Relaxed structures: P-4m2 InGaSb2(001) [zincblende (100)] on Pmn21 Te2SO7(010)

4 cells of InGaSb2(001) on 2 of Te2SO7(010), with [010] along [100]; the film is strained by +3.5% and −0.7% in the plane and −1.4% along its normal. The learned potential PET-MAD placed the film on the substrate, for up to three pairs of terminations. DFT then relaxed up to 6 Å on each side of the interface, with the rest of the substrate held and the rest of the film rigid, and the same atoms of each slab alone.

The interface (16 Ga, 16 In, 84 O, 12 S, 32 Sb and 24 Te atoms), relaxed in r2SCAN+rVV10:
184
Lattice="0 8.8242 0 -9.1958 0 0 0 0 60.48" pbc="T T F"
O -8.877 4.415 6.606
O -4.279 4.415 6.606
S -4.868 4.416 7.894
S -0.27 4.416 7.894
O -5.733 3.195 8.108
O -1.135 3.195 8.108
O -5.73 5.638 8.111
O -1.132 5.638 8.111
O -8.465 4.413 9.024
O -3.867 4.413 9.024
Te -6.893 2.673 9.877
Te -2.295 2.673 9.877
Te -6.9 6.148 9.885
Te -2.302 6.148 9.885
O -5.221 1.97 10.492
O -0.623 1.97 10.492
O -6.379 4.411 10.546
O -1.781 4.411 10.546
O -5.231 6.855 10.499
O -0.633 6.855 10.499
O -7.51 2.403 11.8
O -2.912 2.403 11.8
O -7.518 6.41 11.807
O -2.92 6.41 11.807
O -8.683 8.822 11.837
O -4.085 8.822 11.837
Te -4.602 1.777 12.407
Te -0.004 1.777 12.407
Te -4.606 7.047 12.412
Te -0.009 7.047 12.412
O -9.06 4.412 13.404
O -4.462 4.412 13.404
O -6.175 0 13.533
O -1.577 0 13.533
O -8.094 1.22 14.324
O -3.496 1.22 14.324
O -8.094 7.604 14.324
O -3.496 7.604 14.324
S -7.258 0 14.529
S -2.66 0 14.529
S -4.959 4.412 14.775
S -0.361 4.412 14.775
O -5.795 3.192 14.98
O -1.197 3.192 14.98
O -5.795 5.632 14.98
O -1.197 5.632 14.98
O -8.473 4.412 15.77
O -3.876 4.412 15.77
O -6.761 0 15.9
O -2.163 0 15.9
Te -6.914 2.643 16.878
Te -2.316 2.643 16.878
Te -6.914 6.181 16.878
Te -2.316 6.181 16.878
O -5.194 2.091 17.463
O -0.596 2.091 17.463
O -6.479 4.412 17.487
O -1.881 4.412 17.487
O -5.194 6.733 17.463
O -0.596 6.733 17.463
O -8.778 0 18.748
O -4.18 0 18.748
O -7.493 2.321 18.772
O -2.895 2.321 18.772
O -7.493 6.503 18.772
O -2.895 6.503 18.772
Te -4.615 1.769 19.357
Te -0.017 1.769 19.357
Te -4.615 7.055 19.357
Te -0.017 7.055 19.357
O -9.06 4.412 20.334
O -4.462 4.412 20.334
O -6.175 0 20.464
O -1.577 0 20.464
O -8.094 1.22 21.255
O -3.496 1.22 21.255
O -8.094 7.604 21.255
O -3.496 7.604 21.255
S -7.258 0 21.46
S -2.66 0 21.46
S -4.959 4.412 21.705
S -0.361 4.412 21.705
O -5.795 3.192 21.91
O -1.197 3.192 21.91
O -5.795 5.632 21.91
O -1.197 5.632 21.91
O -8.473 4.412 22.701
O -3.876 4.412 22.701
O -6.759 0.002 22.832
O -2.164 8.822 22.834
Te -6.907 2.64 23.824
Te -2.317 2.64 23.81
Te -6.91 6.183 23.823
Te -2.318 6.181 23.81
O -0.628 2.02 24.414
O -5.208 2.056 24.438
O -6.431 4.413 24.41
O -1.823 4.411 24.398
O -5.21 6.766 24.438
O -0.629 6.801 24.412
O -7.527 2.409 25.731
O -2.929 2.417 25.726
O -7.529 6.41 25.73
O -2.93 6.403 25.727
O -8.692 8.822 25.673
O -4.18 8.821 25.697
Te -0.017 1.736 26.324
Te -4.603 1.76 26.343
Te -4.606 7.058 26.344
Te -0.018 7.083 26.322
O -1.589 8.82 27.143
O -6.137 -0.001 27.48
O -8.125 1.218 28.124
O -3.423 1.223 28.12
O -8.125 7.603 28.121
O -3.419 7.605 28.113
S -2.568 0.002 28.294
S -7.285 8.822 28.423
O -1.924 0 29.567
O -6.925 0.001 29.81
In -9.16 8.817 31.392
In -4.577 4.406 31.577
Sb -4.579 1.697 31.768
Sb -9.185 2.706 31.759
Sb -9.185 6.105 31.759
Sb -4.578 7.115 31.771
Ga -6.9 2.211 33.294
Ga -2.267 2.21 33.298
Ga -6.901 6.601 33.294
Ga -2.265 6.601 33.298
Sb -6.858 4.406 34.849
Sb -6.908 8.818 34.83
Sb -2.262 8.818 34.833
Sb -2.309 4.406 34.851
In -9.183 4.405 36.474
In -4.585 4.405 36.474
In -9.183 8.818 36.474
In -4.585 8.818 36.474
Sb -9.18 2.199 38.201
Sb -4.582 2.199 38.201
Sb -9.18 6.611 38.201
Sb -4.582 6.611 38.201
Ga -6.881 2.2 39.637
Ga -2.283 2.2 39.637
Ga -6.881 6.613 39.637
Ga -2.283 6.613 39.637
Sb -6.884 4.407 41.134
Sb -2.286 4.407 41.134
Sb -6.884 8.819 41.134
Sb -2.286 8.819 41.134
In -9.183 4.405 42.775
In -4.585 4.405 42.775
In -9.183 8.818 42.775
In -4.585 8.818 42.775
Sb -9.18 2.199 44.502
Sb -4.582 2.199 44.502
Sb -9.18 6.611 44.502
Sb -4.582 6.611 44.502
Ga -6.881 2.2 45.938
Ga -2.283 2.2 45.938
Ga -6.881 6.613 45.938
Ga -2.283 6.613 45.938
Sb -6.884 4.407 47.435
Sb -2.286 4.407 47.435
Sb -6.884 8.819 47.435
Sb -2.286 8.819 47.435
In -9.183 4.405 49.076
In -4.585 4.405 49.076
In -9.183 8.818 49.076
In -4.585 8.818 49.076
Sb -9.18 2.219 50.794
Sb -4.58 2.179 50.794
Sb -9.178 6.591 50.794
Sb -4.582 6.631 50.794
Ga -6.88 2.199 52.266
Ga -2.284 2.199 52.268
Ga -6.882 6.611 52.268
Ga -2.282 6.611 52.266
In -9.174 4.396 53.849
Sb -6.476 4.406 53.825
Sb -2.676 4.407 53.825
Sb -7.274 8.82 53.825
In -4.576 8.808 53.849
Sb -1.878 8.818 53.825

The strained slab of P-4m2 InGaSb2(001) [zincblende (100)] alone (16 Ga, 16 In and 32 Sb atoms), relaxed in r2SCAN+rVV10:
64
Lattice="0 8.8242 0 -9.1958 0 0 0 0 35.84" pbc="T T F"
In -4.64 4.4 6.719
In -0.042 8.812 6.719
Sb -4.641 1.69 6.941
Sb -0.043 2.697 6.941
Sb -0.043 6.102 6.941
Sb -4.64 7.109 6.941
Ga -6.939 2.193 8.486
Ga -2.341 2.192 8.485
Ga -6.939 6.604 8.485
Ga -2.341 6.605 8.486
Sb -6.919 4.398 10.027
Sb -2.362 4.398 10.027
Sb -6.96 8.81 10.027
Sb -2.321 8.81 10.027
In -4.641 4.395 11.664
In -0.043 4.395 11.664
In -4.641 8.807 11.664
In -0.043 8.807 11.664
Sb -4.638 2.189 13.392
Sb -0.041 2.189 13.392
Sb -4.638 6.601 13.392
Sb -0.041 6.601 13.392
Ga -6.937 2.19 14.827
Ga -2.339 2.19 14.827
Ga -6.937 6.602 14.827
Ga -2.339 6.602 14.827
Sb -6.94 4.396 16.324
Sb -2.342 4.396 16.324
Sb -6.94 8.809 16.324
Sb -2.342 8.809 16.324
In -4.641 4.395 17.965
In -0.043 4.395 17.965
In -4.641 8.807 17.965
In -0.043 8.807 17.965
Sb -4.638 2.189 19.692
Sb -0.041 2.189 19.692
Sb -4.638 6.601 19.692
Sb -0.041 6.601 19.692
Ga -6.937 2.19 21.128
Ga -2.339 2.19 21.128
Ga -6.937 6.602 21.128
Ga -2.339 6.602 21.128
Sb -6.94 4.396 22.625
Sb -2.342 4.396 22.625
Sb -6.94 8.809 22.625
Sb -2.342 8.809 22.625
In -4.641 4.395 24.266
In -0.043 4.395 24.266
In -4.641 8.807 24.266
In -0.043 8.807 24.266
Sb -4.636 2.169 25.984
Sb -0.04 2.209 25.984
Sb -4.638 6.621 25.984
Sb -0.038 6.581 25.984
Ga -6.936 2.188 27.456
Ga -2.34 2.189 27.458
Ga -6.938 6.601 27.458
Ga -2.338 6.6 27.456
Sb -6.532 4.396 29.015
Sb -2.732 4.397 29.015
In -0.034 4.385 29.039
Sb -7.33 8.809 29.015
In -4.632 8.797 29.039
Sb -1.934 8.808 29.015

The interface (16 Ga, 16 In, 84 O, 12 S, 32 Sb and 24 Te atoms), relaxed in r2SCAN+rVV10:
184
Lattice="0 8.8242 0 -9.1958 0 0 0 0 60.48" pbc="T T F"
O -8.877 4.415 6.505
O -4.279 4.415 6.505
S -4.868 4.416 7.792
S -0.27 4.416 7.792
O -5.733 3.195 8.007
O -1.135 3.195 8.007
O -5.73 5.638 8.009
O -1.132 5.638 8.009
O -8.465 4.413 8.923
O -3.867 4.413 8.923
Te -6.893 2.673 9.776
Te -2.295 2.673 9.776
Te -6.9 6.148 9.784
Te -2.302 6.148 9.784
O -5.221 1.97 10.391
O -0.623 1.97 10.391
O -6.379 4.411 10.445
O -1.781 4.411 10.445
O -5.231 6.855 10.398
O -0.633 6.855 10.398
O -7.51 2.403 11.699
O -2.912 2.403 11.699
O -7.518 6.41 11.705
O -2.92 6.41 11.705
O -8.683 8.822 11.735
O -4.085 8.822 11.735
Te -4.602 1.777 12.305
Te -0.004 1.777 12.305
Te -4.606 7.047 12.311
Te -0.009 7.047 12.311
O -9.06 4.412 13.302
O -4.462 4.412 13.302
O -6.175 0 13.432
O -1.577 0 13.432
O -8.094 1.22 14.223
O -3.496 1.22 14.223
O -8.094 7.604 14.223
O -3.496 7.604 14.223
S -7.258 0 14.428
S -2.66 0 14.428
S -4.959 4.412 14.673
S -0.361 4.412 14.673
O -5.795 3.192 14.878
O -1.197 3.192 14.878
O -5.795 5.632 14.878
O -1.197 5.632 14.878
O -8.473 4.412 15.669
O -3.876 4.412 15.669
O -6.761 0 15.799
O -2.163 0 15.799
Te -6.914 2.643 16.776
Te -2.316 2.643 16.776
Te -6.914 6.181 16.776
Te -2.316 6.181 16.776
O -5.194 2.091 17.361
O -0.596 2.091 17.361
O -6.479 4.412 17.385
O -1.881 4.412 17.385
O -5.194 6.733 17.361
O -0.596 6.733 17.361
O -8.778 0 18.646
O -4.18 0 18.646
O -7.493 2.321 18.671
O -2.895 2.321 18.671
O -7.493 6.503 18.671
O -2.895 6.503 18.671
Te -4.615 1.769 19.255
Te -0.017 1.769 19.255
Te -4.615 7.055 19.255
Te -0.017 7.055 19.255
O -9.06 4.412 20.233
O -4.462 4.412 20.233
O -6.175 0 20.363
O -1.577 0 20.363
O -8.094 1.22 21.153
O -3.496 1.22 21.153
O -8.094 7.604 21.153
O -3.496 7.604 21.153
S -7.258 0 21.358
S -2.66 0 21.358
S -4.959 4.412 21.604
S -0.361 4.412 21.604
O -5.795 3.192 21.809
O -1.197 3.192 21.809
O -5.795 5.632 21.809
O -1.197 5.632 21.809
O -8.473 4.412 22.6
O -3.876 4.412 22.6
O -6.758 -0.001 22.733
O -2.164 0.001 22.734
Te -6.913 2.637 23.719
Te -2.31 2.639 23.713
Te -6.913 6.182 23.721
Te -2.315 6.182 23.711
O -5.218 2.039 24.332
O -0.622 2.016 24.312
O -6.424 4.409 24.299
O -1.818 4.412 24.301
O -5.219 6.784 24.333
O -0.627 6.805 24.312
O -7.526 2.412 25.625
O -2.935 2.424 25.625
O -7.531 6.402 25.624
O -2.938 6.392 25.623
O -8.686 8.819 25.565
O -4.164 8.821 25.577
Te -4.603 1.747 26.237
Te -0.009 1.73 26.223
Te -4.605 7.071 26.238
Te -0.014 7.085 26.223
O -1.566 8.82 27.04
O -6.131 8.822 27.285
O -8.087 1.212 28.001
O -3.41 1.213 27.996
O -8.095 7.596 27.999
O -3.414 7.598 28.001
S -2.553 8.817 28.189
S -7.246 8.814 28.284
O -1.916 8.812 29.463
O -6.825 8.816 29.647
Ga -9.112 8.8 31.341
Sb -4.524 1.859 31.489
Sb -9.127 2.535 31.476
Ga -4.514 4.384 31.534
Sb -9.127 6.242 31.471
Sb -4.524 6.91 31.486
In -6.841 2.189 33.211
In -2.209 2.188 33.216
In -6.842 6.58 33.209
In -2.209 6.581 33.214
Sb -6.836 8.796 34.945
Sb -2.218 8.796 34.949
Sb -6.818 4.386 34.963
Sb -2.234 4.385 34.967
Ga -9.124 4.385 36.386
Ga -4.526 4.385 36.386
Ga -9.124 8.797 36.386
Ga -4.526 8.797 36.386
Sb -9.127 2.18 37.883
Sb -4.529 2.18 37.883
Sb -9.127 6.592 37.883
Sb -4.529 6.592 37.883
In -6.828 2.178 39.525
In -2.231 2.178 39.525
In -6.828 6.59 39.525
In -2.231 6.59 39.525
Sb -6.826 4.384 41.252
Sb -2.228 4.384 41.252
Sb -6.826 8.796 41.252
Sb -2.228 8.796 41.252
Ga -9.124 4.385 42.687
Ga -4.526 4.385 42.687
Ga -9.124 8.797 42.687
Ga -4.526 8.797 42.687
Sb -9.127 2.18 44.184
Sb -4.529 2.18 44.184
Sb -9.127 6.592 44.184
Sb -4.529 6.592 44.184
In -6.828 2.178 45.826
In -2.231 2.178 45.826
In -6.828 6.59 45.826
In -2.231 6.59 45.826
Sb -6.826 4.384 47.553
Sb -2.228 4.384 47.553
Sb -6.826 8.796 47.553
Sb -2.228 8.796 47.553
Ga -9.124 4.385 48.988
Ga -4.526 4.385 48.988
Ga -9.124 8.797 48.988
Ga -4.526 8.797 48.988
Sb -9.124 2.178 50.471
Sb -4.525 2.183 50.473
Sb -9.123 6.595 50.473
Sb -4.527 6.59 50.471
In -6.824 2.177 52.134
In -2.226 2.178 52.135
In -6.824 6.59 52.135
In -2.227 6.589 52.134
Ga -9.114 4.386 53.934
Sb -6.602 4.383 53.941
Sb -2.429 4.386 53.941
Sb -7.027 8.798 53.941
Ga -4.516 8.798 53.934
Sb -2.004 8.795 53.941

The strained slab of P-4m2 InGaSb2(001) [zincblende (100)] alone (16 Ga, 16 In and 32 Sb atoms), relaxed in r2SCAN+rVV10:
64
Lattice="0 8.8242 0 -9.1958 0 0 0 0 35.84" pbc="T T F"
Sb -4.513 1.843 6.68
Sb -9.111 2.483 6.68
Ga -4.512 4.369 6.67
Sb -9.11 6.255 6.679
Sb -4.513 6.895 6.681
Ga -9.11 8.781 6.67
In -6.812 2.162 8.43
In -2.214 2.162 8.43
In -6.812 6.574 8.43
In -2.213 6.574 8.43
Sb -6.808 4.368 10.172
Sb -2.217 4.368 10.172
Sb -6.815 8.78 10.172
Sb -2.21 8.78 10.172
Ga -9.11 4.364 11.6
Ga -4.513 4.364 11.6
Ga -9.11 8.776 11.6
Ga -4.513 8.776 11.6
Sb -9.113 2.158 13.097
Sb -4.516 2.158 13.097
Sb -9.113 6.57 13.097
Sb -4.516 6.57 13.097
In -6.815 2.157 14.739
In -2.217 2.157 14.739
In -6.815 6.569 14.739
In -2.217 6.569 14.739
Sb -6.812 4.362 16.466
Sb -2.214 4.362 16.466
Sb -6.812 8.774 16.466
Sb -2.214 8.774 16.466
Ga -9.11 4.364 17.901
Ga -4.513 4.364 17.901
Ga -9.11 8.776 17.901
Ga -4.513 8.776 17.901
Sb -9.113 2.158 19.398
Sb -4.516 2.158 19.398
Sb -9.113 6.57 19.398
Sb -4.516 6.57 19.398
In -6.815 2.157 21.04
In -2.217 2.157 21.04
In -6.815 6.569 21.04
In -2.217 6.569 21.04
Sb -6.812 4.362 22.767
Sb -2.214 4.362 22.767
Sb -6.812 8.774 22.767
Sb -2.214 8.774 22.767
Ga -9.11 4.364 24.202
Ga -4.513 4.364 24.202
Ga -9.11 8.776 24.202
Ga -4.513 8.776 24.202
Sb -9.111 2.156 25.685
Sb -4.511 2.161 25.687
Sb -9.109 6.573 25.687
Sb -4.513 6.569 25.685
In -6.811 2.155 27.348
In -2.212 2.156 27.349
In -6.81 6.568 27.349
In -2.213 6.568 27.348
Ga -9.1 4.365 29.148
Ga -4.502 8.777 29.148
Sb -6.588 4.362 29.155
Sb -2.416 4.364 29.155
Sb -7.013 8.777 29.155
Sb -1.99 8.774 29.155
